Relaxed crystal structures

Li6O(PO4)Cl (F-43m), relaxed in r2SCAN+rVV10:
{"group": "F-43m", "cell": {"a": 8.176}, "sites": [["Li", "24f", 0.2336, 0, 0], ["P", "4c", 0.25, 0.25, 0.25], ["O", "4a", 0, 0, 0], ["O", "16e", 0.3589, 0.3589, 0.3589], ["Cl", "4d", 0.75, 0.75, 0.75]]}

Li3OCl (Pm-3m), relaxed in r2SCAN+rVV10:
{"group": "Pm-3m", "cell": {"a": 3.835}, "sites": [["O", "1a", 0, 0, 0], ["Li", "3d", 0.5, 0, 0], ["Cl", "1b", 0.5, 0.5, 0.5]]}

Li3OBr (Pm-3m), relaxed in r2SCAN+rVV10:
{"group": "Pm-3m", "cell": {"a": 3.936}, "sites": [["O", "1a", 0, 0, 0], ["Li", "3d", 0.5, 0, 0], ["Br", "1b", 0.5, 0.5, 0.5]]}

KLiO (P63/mmc), relaxed in r2SCAN+rVV10:
{"group": "P6_3/mmc", "cell": {"a": 3.4, "c": 8.07}, "sites": [["K", "2a", 0, 0, 0], ["Li", "2c", "1/3", "2/3", 0.25], ["O", "2d", "1/3", "2/3", 0.75]]}

KLiO (P4/nmm), relaxed in r2SCAN+rVV10:
{"group": "P4/nmm", "origin": 1, "cell": {"a": 3.539, "c": 6.071}, "sites": [["Li", "2a", 0, 0, 0], ["O", "2c", 0, 0.5, 0.1668], ["K", "2c", 0, 0.5, 0.6598]]}

KLiO (P213), relaxed in r2SCAN+rVV10:
{"group": "P2_13", "cell": {"a": 5.437}, "sites": [["K", "4a", 0.1407, 0.1407, 0.1407], ["O", "4a", 0.4144, 0.4144, 0.4144], ["Li", "4a", 0.8581, 0.8581, 0.8581]]}

Li6SiO4Cl2 (F-43m), relaxed in r2SCAN+rVV10:
{"group": "F-43m", "cell": {"a": 8.577}, "sites": [["Li", "24f", 0.2704, 0, 0], ["Si", "4c", 0.25, 0.25, 0.25], ["Cl", "4a", 0, 0, 0], ["O", "16e", 0.3607, 0.3607, 0.3607], ["Cl", "4d", 0.75, 0.75, 0.75]]}
